Orthorhombic Ba4In3Ga3Si2 from first principles

Ba4In3Ga3Si2 was modelled from Ba2Ga3Si (P-6m2; itself a constructed crystal) by replacing 50% of the Ga by In in an ordered pattern.

Method
Structure relaxed by r2SCAN in our DFT code. Relaxed separately: the hybrid HSE06 (our DFT code), PBEsol (our DFT code) and the machine-learned potential PET-OMat-S.

Computing times, on virtual CPUs of a shared AMD EPYC server
Method | k-points | One run
r2SCAN (our DFT code) | 7×7×7 | 2.7 min on 2 CPUs
PBEsol (our DFT code) | 7×7×7 | 2.7 min on 1 CPU
r2SCAN+SOC (our DFT code) | 7×7×7 | 93 s on 8 CPUs
HSE06 (our DFT code) | 7×7×7 | 87 s on 16 CPUs
PET-OMat-S | n/a | under 1 s on 1 CPU
One run is the wall time to compute the 12-atom cell from scratch, at fixed geometry with those k-points, plus any analysis of its bands, orbitals and charges, which differs between methods.

A machine-learned potential finds that this structure, once disturbed, distorts and gains at least 6 meV per atom. HSE06 tends to make a metal's bands too wide and its moments too large, so a GGA is often nearer to measurement. The density of states is a broadened average over interpolated bands, and can be 20% or more from the value at the Fermi level itself.

Structure
The crystal is orthorhombic (Imm2). Its primitive cell in extended XYZ format, in Å:
12
Lattice="-4.5129 0 0 0 7.889 0 2.2565 -3.9445 -10.3603" pbc="T T T"
Si 0 5.258 -5.366
Si -2.256 1.314 -4.995
Ga 0 2.764 0
Ga -2.256 6.472 0
Ga 0 5.259 0
In -2.256 -1.323 -4.989
In 0 2.622 -5.371
In -2.256 1.325 0
Ba -2.256 3.937 -7.851
Ba 0 -0.004 -7.774
Ba -2.256 3.94 -2.587
Ba 0 -0.007 -2.51

Properties
Property | r2SCAN | HSE06 | PBEsol | PET-OMat-S
Formation energy (eV/atom) | −0.524 | −0.455 | −0.432 | −0.385
Volume per atom (Å³) | 30.74 | 30.83 | 29.53 | 31.25
Density of states within 0.4 eV of E_F (states/eV per atom) | 0.48 | 0.40 | 0.58 | n/a

It has no band gap in r2SCAN. It has none in HSE06 either. VdW-DF2 in the program VASP disagrees on the volume per atom, giving 34.16 Å³.

Stability
At 0 K, r2SCAN finds it unstable, with imaginary vibration at the zone centre (down to 41i cm⁻¹).